Relaxed crystal structures

Pt7Ag3 (Amm2), relaxed in r2SCAN:
{"group": "Amm2", "cell": {"a": 4.01, "b": 3.976, "c": 19.75}, "sites": [["Pt", "2a", 0, 0, 0], ["Pt", "2a", 0, 0, 0.1967], ["Pt", "2a", 0, 0, 0.399], ["Pt", "2a", 0, 0, 0.5974], ["Pt", "2b", 0.5, 0, 0.101], ["Pt", "2b", 0.5, 0, 0.2955], ["Pt", "2b", 0.5, 0, 0.6979], ["Ag", "2a", 0, 0, 0.7989], ["Ag", "2b", 0.5, 0, 0.498], ["Ag", "2b", 0.5, 0, 0.8977]]}

Pt32B (Pm-3m), no spin, relaxed in r2SCAN:
{"group": "Pm-3m", "cell": {"a": 7.929}, "sites": [["B", "1a", 0, 0, 0], ["Pt", "6e", 0.2628, 0, 0], ["Pt", "8g", 0.2521, 0.2521, 0.2521], ["Pt", "12h", 0.2536, 0.5, 0], ["Pt", "6f", 0.2511, 0.5, 0.5]]}

Pt64B (Fm-3m), no spin, relaxed in r2SCAN:
{"group": "Fm-3m", "cell": {"a": 15.809}, "sites": [["B", "4a", 0, 0, 0], ["Pt", "24e", 0.1315, 0, 0], ["Pt", "24e", 0.375, 0, 0], ["Pt", "32f", 0.126, 0.126, 0.126], ["Pt", "32f", 0.3751, 0.3751, 0.3751], ["Pt", "48g", 0.1253, 0.25, 0.25], ["Pt", "96j", 0, 0.1259, 0.2509]]}

Pt7Ag3 (Amm2), relaxed in MS2:
{"group": "Amm2", "cell": {"a": 3.973, "b": 3.939, "c": 19.566}, "sites": [["Pt", "2a", 0, 0, 0], ["Pt", "2a", 0, 0, 0.1969], ["Pt", "2a", 0, 0, 0.3989], ["Pt", "2a", 0, 0, 0.5975], ["Pt", "2b", 0.5, 0, 0.1008], ["Pt", "2b", 0.5, 0, 0.2958], ["Pt", "2b", 0.5, 0, 0.698], ["Ag", "2a", 0, 0, 0.7989], ["Ag", "2b", 0.5, 0, 0.4981], ["Ag", "2b", 0.5, 0, 0.8978]]}
